Relaxed structures: P63mc GaN(0001)A on Pnma SrH2(001)

8 cells of GaN(0001)A on 3 of SrH2(001), with [11-20] along [100]; the film is strained by +4.3% and −0.7% in the plane and −0.8% along its normal. The learned potential PET-MAD placed the film on the substrate, for up to three pairs of terminations. DFT then relaxed up to 6 Å on each side of the interface, with the rest of the substrate held and the rest of the film rigid, and the same atoms of each slab alone.

The interface (72 Ga, 60 H, 72 N and 30 Sr atoms), relaxed in r2SCAN+rVV10:
234
Lattice="0 6.319 0 -11.494 0 0 0 0 53.76" pbc="T T F"
H -10.528 6.107 6.532
H -6.697 6.107 6.532
H -2.866 6.107 6.532
Sr -8.618 4.748 6.927
Sr -4.787 4.748 6.927
Sr -0.955 4.748 6.927
H -8.62 2.343 6.983
H -4.789 2.343 6.983
H -0.958 2.343 6.983
H -10.537 4.014 8.166
H -6.705 4.014 8.166
H -2.874 4.014 8.166
Sr -10.535 1.609 8.321
Sr -6.704 1.609 8.321
Sr -2.872 1.609 8.321
H -8.623 6.146 8.948
H -4.792 6.146 8.948
H -0.961 6.146 8.948
H -8.622 3.001 9.95
H -4.791 3.001 9.95
H -0.96 3.001 9.95
Sr -10.536 4.798 10.422
Sr -6.704 4.798 10.422
Sr -2.873 4.798 10.422
H -10.536 0.925 10.696
H -6.705 0.925 10.696
H -2.873 0.925 10.696
H -8.62 5.398 11.721
H -4.789 5.398 11.721
H -0.958 5.398 11.721
Sr -8.62 1.513 12.023
Sr -4.789 1.513 12.023
Sr -0.958 1.513 12.023
H -10.536 3.328 12.501
H -6.705 3.328 12.501
H -2.874 3.328 12.501
H -10.536 0.169 13.548
H -6.705 0.169 13.548
H -2.874 0.169 13.548
Sr -8.62 4.673 14.026
Sr -4.789 4.673 14.026
Sr -0.958 4.673 14.026
H -8.62 2.239 14.328
H -4.789 2.239 14.328
H -0.958 2.239 14.328
H -10.536 4.08 15.364
H -6.705 4.08 15.364
H -2.874 4.08 15.364
Sr -10.536 1.646 15.666
Sr -6.705 1.646 15.666
Sr -2.874 1.646 15.666
H -8.62 6.15 16.144
H -4.789 6.15 16.144
H -0.958 6.15 16.144
H -8.62 2.991 17.191
H -4.789 2.991 17.191
H -0.958 2.991 17.191
Sr -10.536 4.806 17.669
Sr -6.705 4.806 17.669
Sr -2.874 4.806 17.669
H -10.536 0.921 17.971
H -6.705 0.921 17.971
H -2.874 0.921 17.971
H -8.623 5.382 19.047
H -4.776 5.401 18.989
H -0.974 5.378 19.033
Sr -8.628 1.525 19.28
Sr -4.801 1.513 19.279
Sr -0.942 1.494 19.3
H -10.606 3.301 19.758
H -6.653 3.334 19.781
H -2.869 3.313 19.848
H -10.602 0.164 20.827
H -6.651 0.162 20.785
H -2.874 0.133 20.863
Sr -4.803 4.669 21.271
Sr -0.977 4.627 21.359
Sr -8.614 4.714 21.443
H -8.638 2.322 21.483
H -4.814 2.279 21.536
H -0.932 2.187 21.609
H -10.591 4.089 22.65
Sr -2.91 1.67 22.823
H -3.001 4.1 22.798
Sr -6.806 1.624 22.858
Sr -10.42 1.697 22.89
H -6.544 4.135 22.857
H -8.641 6.318 23.217
H -4.855 5.935 24.019
N -4.782 0.638 24.085
H -1.022 2.524 24.296
N -8.746 2.451 24.692
Ga -1.107 5.728 25.521
Ga -4.121 0.876 25.846
Ga -9.639 3.91 25.816
Ga -9.593 1.029 25.922
Ga -7.122 2.513 25.944
Ga -1.139 2.49 25.91
Ga -3.982 4.029 26.282
N -10.592 5.641 26.32
Ga -6.819 5.646 26.31
N -2.208 0.938 26.461
N -5.096 2.497 26.473
N -2.103 4.104 26.482
N -10.799 2.478 26.598
N -7.782 0.867 26.704
N -7.835 4.133 26.671
N -4.962 5.608 26.65
Ga -2.098 0.904 28.419
Ga -10.689 5.641 28.356
Ga -10.742 2.483 28.517
Ga -5.005 2.462 28.498
Ga -2.036 4.082 28.476
Ga -7.856 0.905 28.62
Ga -7.869 4.066 28.596
Ga -4.946 5.645 28.614
N -9.742 0.895 29.117
N -3.982 0.917 29.117
N -6.856 2.49 29.146
N -1.127 2.48 29.117
N -3.963 4.039 29.096
N -9.747 4.071 29.121
N -1.079 5.664 29.071
N -6.84 5.64 29.16
Ga -9.745 0.905 31.077
Ga -3.998 0.905 31.077
Ga -6.871 2.484 31.077
Ga -1.124 2.484 31.077
Ga -9.745 4.064 31.077
Ga -3.998 4.064 31.077
Ga -6.871 5.644 31.077
Ga -1.124 5.644 31.077
N -7.86 0.905 31.69
N -2.113 0.905 31.69
N -10.734 2.485 31.69
N -4.987 2.485 31.69
N -7.86 4.065 31.69
N -2.113 4.065 31.69
N -10.734 5.644 31.69
N -4.987 5.644 31.69
Ga -7.845 0.905 33.648
Ga -2.098 0.905 33.648
Ga -10.718 2.485 33.648
Ga -4.971 2.485 33.648
Ga -7.845 4.064 33.648
Ga -2.098 4.064 33.648
Ga -10.718 5.644 33.648
Ga -4.971 5.644 33.648
N -9.729 0.905 34.261
N -3.982 0.905 34.261
N -6.856 2.485 34.261
N -1.109 2.485 34.261
N -9.729 4.064 34.261
N -3.982 4.064 34.261
N -6.856 5.644 34.261
N -1.109 5.644 34.261
Ga -9.745 0.905 36.218
Ga -3.998 0.905 36.218
Ga -6.871 2.484 36.218
Ga -1.124 2.484 36.218
Ga -9.745 4.064 36.218
Ga -3.998 4.064 36.218
Ga -6.871 5.644 36.218
Ga -1.124 5.644 36.218
N -7.86 0.905 36.831
N -2.113 0.905 36.831
N -10.734 2.485 36.831
N -4.987 2.485 36.831
N -7.86 4.065 36.831
N -2.113 4.065 36.831
N -10.734 5.644 36.831
N -4.987 5.644 36.831
Ga -7.845 0.905 38.788
Ga -2.098 0.905 38.788
Ga -10.718 2.485 38.788
Ga -4.971 2.485 38.788
Ga -7.845 4.064 38.788
Ga -2.098 4.064 38.788
Ga -10.718 5.644 38.788
Ga -4.971 5.644 38.788
N -9.729 0.905 39.401
N -3.982 0.905 39.401
N -6.856 2.485 39.401
N -1.109 2.485 39.401
N -9.729 4.064 39.401
N -3.982 4.064 39.401
N -6.856 5.644 39.401
N -1.109 5.644 39.401
Ga -9.745 0.905 41.358
Ga -3.998 0.905 41.358
Ga -6.871 2.484 41.358
Ga -1.124 2.484 41.358
Ga -9.745 4.064 41.358
Ga -3.998 4.064 41.358
Ga -6.871 5.644 41.358
Ga -1.124 5.644 41.358
N -7.86 0.905 41.971
N -2.113 0.905 41.971
N -10.734 2.485 41.971
N -4.987 2.485 41.971
N -7.86 4.065 41.971
N -2.113 4.065 41.971
N -10.734 5.644 41.971
N -4.987 5.644 41.971
Ga -7.828 0.929 43.921
Ga -2.081 0.878 43.921
Ga -10.719 2.484 43.924
Ga -4.999 2.484 43.926
Ga -7.828 4.038 43.921
Ga -2.081 4.089 43.921
Ga -10.746 5.643 43.926
Ga -4.972 5.644 43.924
N -9.736 0.917 44.534
N -3.989 0.891 44.533
N -6.852 2.483 44.506
N -1.092 2.484 44.534
N -9.736 4.05 44.533
N -3.989 4.077 44.534
N -6.839 5.643 44.534
N -1.105 5.642 44.506
Ga -9.606 0.681 46.466
Ga -3.861 1.116 46.468
Ga -6.869 2.479 46.526
Ga -1.43 2.479 46.452
Ga -3.859 3.841 46.466
Ga -9.608 4.276 46.468
Ga -7.177 5.638 46.452
Ga -1.122 5.639 46.526
N -7.854 0.933 47.042
N -2.107 0.864 47.041
N -5.01 2.48 47.027
N -7.854 4.024 47.041
N -2.107 4.093 47.042
N -10.757 5.639 47.027

The strained slab of P63mc GaN(0001)A alone (72 Ga and 72 N atoms), relaxed in r2SCAN+rVV10:
144
Lattice="0 6.319 0 -11.494 0 0 0 0 35.84" pbc="T T F"
N -8.878 5.379 6.766
N -3.131 5.38 6.767
Ga -9.748 0.447 7.839
Ga -4 0.448 7.84
Ga -9.748 3.993 7.84
Ga -4 3.995 7.841
Ga -7.244 5.38 7.907
Ga -1.497 5.381 7.907
N -10.692 2.22 8.337
Ga -6.86 2.22 8.333
N -4.945 2.222 8.336
Ga -1.113 2.221 8.331
N -11.04 5.38 8.531
N -5.293 5.381 8.531
N -7.92 0.722 8.674
N -2.172 0.722 8.674
N -7.92 3.719 8.674
N -2.172 3.72 8.675
Ga -10.717 2.222 10.464
Ga -4.97 2.222 10.465
Ga -10.868 5.382 10.468
Ga -5.122 5.382 10.468
Ga -7.927 0.64 10.588
Ga -2.18 0.641 10.588
Ga -7.928 3.804 10.588
Ga -2.18 3.804 10.588
N -9.824 0.628 11.124
N -4.077 0.627 11.125
N -6.884 2.222 11.139
N -1.138 2.223 11.139
N -9.825 3.818 11.124
N -4.078 3.817 11.125
N -6.958 5.382 11.177
N -1.211 5.382 11.177
Ga -9.823 0.645 13.096
Ga -4.077 0.645 13.096
Ga -6.95 2.224 13.096
Ga -1.203 2.224 13.096
Ga -9.823 3.804 13.096
Ga -4.077 3.804 13.096
Ga -6.95 5.384 13.096
Ga -1.203 5.384 13.096
N -7.939 0.645 13.709
N -2.192 0.645 13.709
N -10.812 2.225 13.709
N -5.065 2.225 13.709
N -7.939 3.805 13.709
N -2.192 3.805 13.709
N -10.812 5.384 13.709
N -5.065 5.384 13.709
Ga -7.924 0.645 15.667
Ga -2.177 0.645 15.667
Ga -10.797 2.225 15.667
Ga -5.05 2.225 15.667
Ga -7.924 3.805 15.667
Ga -2.177 3.805 15.667
Ga -10.797 5.384 15.667
Ga -5.05 5.384 15.667
N -9.808 0.645 16.28
N -4.061 0.645 16.28
N -6.935 2.225 16.28
N -1.188 2.225 16.28
N -9.808 3.805 16.28
N -4.061 3.805 16.28
N -6.935 5.384 16.28
N -1.188 5.384 16.28
Ga -9.823 0.645 18.237
Ga -4.077 0.645 18.237
Ga -6.95 2.224 18.237
Ga -1.203 2.224 18.237
Ga -9.823 3.804 18.237
Ga -4.077 3.804 18.237
Ga -6.95 5.384 18.237
Ga -1.203 5.384 18.237
N -7.939 0.645 18.85
N -2.192 0.645 18.85
N -10.812 2.225 18.85
N -5.065 2.225 18.85
N -7.939 3.805 18.85
N -2.192 3.805 18.85
N -10.812 5.384 18.85
N -5.065 5.384 18.85
Ga -7.924 0.645 20.807
Ga -2.177 0.645 20.807
Ga -10.797 2.225 20.807
Ga -5.05 2.225 20.807
Ga -7.924 3.805 20.807
Ga -2.177 3.805 20.807
Ga -10.797 5.384 20.807
Ga -5.05 5.384 20.807
N -9.808 0.645 21.42
N -4.061 0.645 21.42
N -6.935 2.225 21.42
N -1.188 2.225 21.42
N -9.808 3.805 21.42
N -4.061 3.805 21.42
N -6.935 5.384 21.42
N -1.188 5.384 21.42
Ga -9.823 0.645 23.377
Ga -4.077 0.645 23.377
Ga -6.95 2.224 23.377
Ga -1.203 2.224 23.377
Ga -9.823 3.804 23.377
Ga -4.077 3.804 23.377
Ga -6.95 5.384 23.377
Ga -1.203 5.384 23.377
N -7.939 0.645 23.99
N -2.192 0.645 23.99
N -10.812 2.225 23.99
N -5.065 2.225 23.99
N -7.939 3.805 23.99
N -2.192 3.805 23.99
N -10.812 5.384 23.99
N -5.065 5.384 23.99
Ga -2.16 0.619 25.94
Ga -7.907 0.669 25.939
Ga -10.798 2.224 25.943
Ga -5.078 2.224 25.945
Ga -7.907 3.778 25.94
Ga -2.16 3.829 25.939
Ga -10.825 5.383 25.945
Ga -5.051 5.384 25.943
N -6.931 2.223 26.525
N -1.184 5.382 26.525
N -4.068 0.631 26.552
N -9.815 0.657 26.553
N -1.171 2.224 26.553
N -9.815 3.79 26.552
N -4.068 3.817 26.553
N -6.918 5.384 26.553
Ga -9.685 0.422 28.485
Ga -3.94 0.856 28.487
Ga -6.948 2.22 28.545
Ga -1.509 2.219 28.471
Ga -3.938 3.581 28.485
Ga -9.687 4.016 28.487
Ga -7.256 5.378 28.471
Ga -1.201 5.379 28.545
N -5.089 2.22 29.046
N -10.836 5.38 29.046
N -2.186 0.604 29.06
N -7.933 0.674 29.061
N -7.933 3.764 29.06
N -2.186 3.833 29.061

The interface (72 Ga, 60 H, 72 N and 30 Sr atoms), relaxed in r2SCAN+rVV10:
234
Lattice="0 6.319 0 -11.494 0 0 0 0 56" pbc="T T F"
H -10.528 6.107 7.409
H -6.697 6.107 7.409
H -2.866 6.107 7.409
Sr -8.618 4.748 7.803
Sr -4.787 4.748 7.803
Sr -0.955 4.748 7.803
H -8.62 2.343 7.859
H -4.789 2.343 7.859
H -0.958 2.343 7.859
H -10.537 4.014 9.043
H -6.705 4.014 9.043
H -2.874 4.014 9.043
Sr -10.535 1.609 9.197
Sr -6.704 1.609 9.197
Sr -2.872 1.609 9.197
H -8.623 6.146 9.824
H -4.792 6.146 9.824
H -0.961 6.146 9.824
H -8.622 3.001 10.827
H -4.791 3.001 10.827
H -0.96 3.001 10.827
Sr -10.536 4.798 11.299
Sr -6.704 4.798 11.299
Sr -2.873 4.798 11.299
H -10.536 0.925 11.572
H -6.705 0.925 11.572
H -2.873 0.925 11.572
H -8.62 5.398 12.597
H -4.789 5.398 12.597
H -0.958 5.398 12.597
Sr -8.62 1.513 12.899
Sr -4.789 1.513 12.899
Sr -0.958 1.513 12.899
H -10.536 3.328 13.377
H -6.705 3.328 13.377
H -2.874 3.328 13.377
H -10.536 0.169 14.424
H -6.705 0.169 14.424
H -2.874 0.169 14.424
Sr -8.62 4.673 14.902
Sr -4.789 4.673 14.902
Sr -0.958 4.673 14.902
H -8.62 2.239 15.204
H -4.789 2.239 15.204
H -0.958 2.239 15.204
H -10.536 4.08 16.24
H -6.705 4.08 16.24
H -2.874 4.08 16.24
Sr -10.536 1.646 16.542
Sr -6.705 1.646 16.542
Sr -2.874 1.646 16.542
H -8.62 6.15 17.02
H -4.789 6.15 17.02
H -0.958 6.15 17.02
H -8.62 2.991 18.067
H -4.789 2.991 18.067
H -0.958 2.991 18.067
Sr -10.536 4.806 18.545
Sr -6.705 4.806 18.545
Sr -2.874 4.806 18.545
H -10.536 0.921 18.847
H -6.705 0.921 18.847
H -2.874 0.921 18.847
H -8.623 5.337 19.946
H -4.792 5.413 19.858
H -0.954 5.406 19.872
Sr -8.62 1.541 20.105
Sr -4.739 1.51 20.191
Sr -1.008 1.502 20.209
H -2.874 3.377 20.607
H -6.551 3.243 20.685
H -10.689 3.254 20.723
H -6.722 0.271 21.548
H -10.519 0.256 21.573
H -2.874 0.046 21.719
Sr -4.738 4.674 22.122
Sr -1.012 4.654 22.152
H -8.634 2.463 22.295
Sr -8.645 4.873 22.374
H -4.517 2.274 22.599
H -1.226 2.258 22.628
H -6.641 4.13 23.256
Sr -6.691 1.858 23.405
H -10.626 4.112 23.37
Sr -10.55 1.833 23.459
H -2.861 4.461 23.95
H -0.373 6.109 24.008
H -5.419 6.194 24.001
H -8.574 0.606 24.056
Sr -2.901 1.174 24.538
Ga -2.956 4.35 25.66
Ga -5.688 5.888 25.657
Ga -0.068 5.917 25.664
Ga -8.66 0.938 25.768
N -6.74 1.189 26.147
N -9.642 2.578 26.08
Ga -5.766 2.884 26.147
N -1.006 1.198 26.176
N -3.905 2.765 26.151
Ga -0.009 2.773 26.16
N -1.064 4.349 26.219
N -6.735 4.43 26.192
N -9.775 5.844 26.237
N -3.869 5.905 26.207
Ga -1.052 1.147 28.123
Ga -3.822 2.73 28.114
Ga -9.531 2.75 28.05
Ga -6.806 4.414 28.119
Ga -9.673 5.864 28.124
Ga -3.871 5.927 28.102
Ga -6.758 1.152 28.192
Ga -1.046 4.371 28.219
N -8.636 1.144 28.735
N -5.771 2.769 28.695
N -0.006 2.763 28.684
N -2.894 1.167 28.767
N -8.65 4.325 28.76
N -2.908 4.331 28.76
N -5.756 5.93 28.765
N -0.05 5.922 28.776
Ga -8.661 1.172 30.701
Ga -2.914 1.172 30.701
Ga -5.788 2.752 30.701
Ga -0.041 2.752 30.701
Ga -8.661 4.332 30.701
Ga -2.914 4.332 30.701
Ga -5.788 5.912 30.701
Ga -0.041 5.912 30.701
N -6.776 1.173 31.314
N -1.029 1.173 31.314
N -9.65 2.752 31.314
N -3.903 2.752 31.314
N -6.776 4.332 31.314
N -1.029 4.332 31.314
N -9.65 5.912 31.314
N -3.903 5.912 31.314
Ga -6.761 1.173 33.272
Ga -1.014 1.173 33.272
Ga -9.635 2.752 33.272
Ga -3.888 2.752 33.272
Ga -6.761 4.332 33.272
Ga -1.014 4.332 33.272
Ga -9.635 5.912 33.272
Ga -3.888 5.912 33.272
N -8.646 1.173 33.885
N -2.899 1.173 33.885
N -5.772 2.752 33.885
N -0.025 2.752 33.885
N -8.646 4.332 33.885
N -2.899 4.332 33.885
N -5.772 5.912 33.885
N -0.025 5.912 33.885
Ga -8.661 1.172 35.842
Ga -2.914 1.172 35.842
Ga -5.788 2.752 35.842
Ga -0.041 2.752 35.842
Ga -8.661 4.332 35.842
Ga -2.914 4.332 35.842
Ga -5.788 5.912 35.842
Ga -0.041 5.912 35.842
N -6.776 1.173 36.455
N -1.029 1.173 36.455
N -9.65 2.752 36.455
N -3.903 2.752 36.455
N -6.776 4.332 36.455
N -1.029 4.332 36.455
N -9.65 5.912 36.455
N -3.903 5.912 36.455
Ga -6.761 1.173 38.412
Ga -1.014 1.173 38.412
Ga -9.635 2.752 38.412
Ga -3.888 2.752 38.412
Ga -6.761 4.332 38.412
Ga -1.014 4.332 38.412
Ga -9.635 5.912 38.412
Ga -3.888 5.912 38.412
N -8.646 1.173 39.025
N -2.899 1.173 39.025
N -5.772 2.752 39.025
N -0.025 2.752 39.025
N -8.646 4.332 39.025
N -2.899 4.332 39.025
N -5.772 5.912 39.025
N -0.025 5.912 39.025
Ga -8.661 1.172 40.982
Ga -2.914 1.172 40.982
Ga -5.788 2.752 40.982
Ga -0.041 2.752 40.982
Ga -8.661 4.332 40.982
Ga -2.914 4.332 40.982
Ga -5.788 5.912 40.982
Ga -0.041 5.912 40.982
N -6.776 1.173 41.595
N -1.029 1.173 41.595
N -9.65 2.752 41.595
N -3.903 2.752 41.595
N -6.776 4.332 41.595
N -1.029 4.332 41.595
N -9.65 5.912 41.595
N -3.903 5.912 41.595
Ga -6.757 1.167 43.583
Ga -1.01 1.176 43.583
Ga -9.636 2.752 43.585
Ga -3.884 2.752 43.558
Ga -6.757 4.336 43.583
Ga -1.01 4.327 43.583
Ga -9.631 5.911 43.558
Ga -3.889 5.911 43.585
N -8.647 1.163 44.126
N -2.9 1.181 44.127
N -5.757 2.752 44.122
N -0.02 2.752 44.117
N -8.647 4.34 44.127
N -2.9 4.322 44.126
N -5.767 5.911 44.117
N -0.01 5.911 44.122
Ga -2.894 1.141 46.139
Ga -8.642 1.2 46.138
Ga -5.831 2.75 46.126
Ga -8.641 4.3 46.139
Ga -2.895 4.359 46.138
Ga -0.084 5.91 46.126
Ga -0.038 2.75 46.179
Ga -5.785 5.91 46.179
N -6.78 1.165 46.538
N -1.032 1.174 46.539
N -9.657 2.749 46.543
N -6.779 4.334 46.539
N -1.033 4.325 46.538
N -3.91 5.909 46.543
N -3.905 2.749 46.705
N -9.652 5.909 46.705
Ga -3.952 2.763 48.635
Ga -9.699 5.922 48.635

The strained slab of P63mc GaN(0001)A alone (72 Ga and 72 N atoms), relaxed in r2SCAN+rVV10:
144
Lattice="0 6.319 0 -11.494 0 0 0 0 35.84" pbc="T T F"
Ga -8.698 1.16 6.558
Ga -0.003 2.691 6.571
Ga -5.75 2.789 6.571
Ga -2.951 4.32 6.558
Ga -5.75 5.851 6.571
Ga -0.003 5.949 6.571
N -6.767 1.16 6.799
N -0.999 1.16 6.812
N -9.66 2.731 6.815
N -3.913 2.75 6.815
N -6.747 4.32 6.812
N -1.02 4.32 6.799
N -9.66 5.909 6.815
N -3.913 5.89 6.815
Ga -1.051 1.161 8.753
Ga -3.863 2.704 8.752
Ga -9.61 2.778 8.752
Ga -6.798 4.32 8.753
Ga -9.61 5.863 8.752
Ga -3.863 5.937 8.752
Ga -6.76 1.161 8.872
Ga -1.013 4.32 8.872
N -8.643 1.161 9.385
N -2.893 1.161 9.418
N -5.77 2.742 9.39
N -0.023 2.74 9.39
N -8.64 4.32 9.418
N -2.896 4.321 9.385
N -5.77 5.899 9.39
N -0.023 5.901 9.39
Ga -8.658 1.162 11.355
Ga -2.912 1.162 11.355
Ga -5.785 2.742 11.355
Ga -0.038 2.742 11.355
Ga -8.658 4.322 11.355
Ga -2.912 4.322 11.355
Ga -5.785 5.901 11.355
Ga -0.038 5.901 11.355
N -6.774 1.163 11.968
N -1.027 1.163 11.968
N -9.647 2.742 11.968
N -3.9 2.742 11.968
N -6.774 4.322 11.968
N -1.027 4.322 11.968
N -9.647 5.902 11.968
N -3.9 5.902 11.968
Ga -6.759 1.162 13.925
Ga -1.012 1.162 13.925
Ga -9.632 2.742 13.925
Ga -3.885 2.742 13.925
Ga -6.759 4.322 13.925
Ga -1.012 4.322 13.925
Ga -9.632 5.902 13.925
Ga -3.885 5.902 13.925
N -8.643 1.162 14.538
N -2.896 1.162 14.538
N -5.77 2.742 14.538
N -0.023 2.742 14.538
N -8.643 4.322 14.538
N -2.896 4.322 14.538
N -5.77 5.902 14.538
N -0.023 5.902 14.538
Ga -8.658 1.162 16.495
Ga -2.912 1.162 16.495
Ga -5.785 2.742 16.495
Ga -0.038 2.742 16.495
Ga -8.658 4.322 16.495
Ga -2.912 4.322 16.495
Ga -5.785 5.901 16.495
Ga -0.038 5.901 16.495
N -6.774 1.163 17.108
N -1.027 1.163 17.108
N -9.647 2.742 17.108
N -3.9 2.742 17.108
N -6.774 4.322 17.108
N -1.027 4.322 17.108
N -9.647 5.902 17.108
N -3.9 5.902 17.108
Ga -6.759 1.162 19.065
Ga -1.012 1.162 19.065
Ga -9.632 2.742 19.065
Ga -3.885 2.742 19.065
Ga -6.759 4.322 19.065
Ga -1.012 4.322 19.065
Ga -9.632 5.902 19.065
Ga -3.885 5.902 19.065
N -8.643 1.162 19.678
N -2.896 1.162 19.678
N -5.77 2.742 19.678
N -0.023 2.742 19.678
N -8.643 4.322 19.678
N -2.896 4.322 19.678
N -5.77 5.902 19.678
N -0.023 5.902 19.678
Ga -8.658 1.162 21.636
Ga -2.912 1.162 21.636
Ga -5.785 2.742 21.636
Ga -0.038 2.742 21.636
Ga -8.658 4.322 21.636
Ga -2.912 4.322 21.636
Ga -5.785 5.901 21.636
Ga -0.038 5.901 21.636
N -6.774 1.163 22.249
N -1.027 1.163 22.249
N -9.647 2.742 22.249
N -3.9 2.742 22.249
N -6.774 4.322 22.249
N -1.027 4.322 22.249
N -9.647 5.902 22.249
N -3.9 5.902 22.249
Ga -6.755 1.157 24.236
Ga -1.008 1.166 24.236
Ga -9.634 2.742 24.238
Ga -3.882 2.742 24.212
Ga -6.755 4.326 24.236
Ga -1.008 4.317 24.236
Ga -9.629 5.901 24.212
Ga -3.887 5.901 24.238
N -8.645 1.153 24.779
N -2.898 1.171 24.78
N -5.754 2.741 24.775
N -0.018 2.741 24.771
N -8.645 4.33 24.78
N -2.897 4.312 24.779
N -5.765 5.901 24.771
N -0.007 5.901 24.775
Ga -2.892 1.13 26.793
Ga -8.639 1.19 26.792
Ga -5.828 2.74 26.779
Ga -0.036 2.74 26.832
Ga -8.639 4.29 26.793
Ga -2.892 4.349 26.792
Ga -5.783 5.9 26.832
Ga -0.081 5.899 26.779
N -6.778 1.155 27.191
N -1.03 1.164 27.192
N -9.654 2.739 27.196
N -6.777 4.324 27.192
N -1.031 4.315 27.191
N -3.907 5.899 27.196
N -3.903 2.739 27.358
N -9.65 5.899 27.358
Ga -3.95 2.753 29.288
Ga -9.697 5.912 29.288
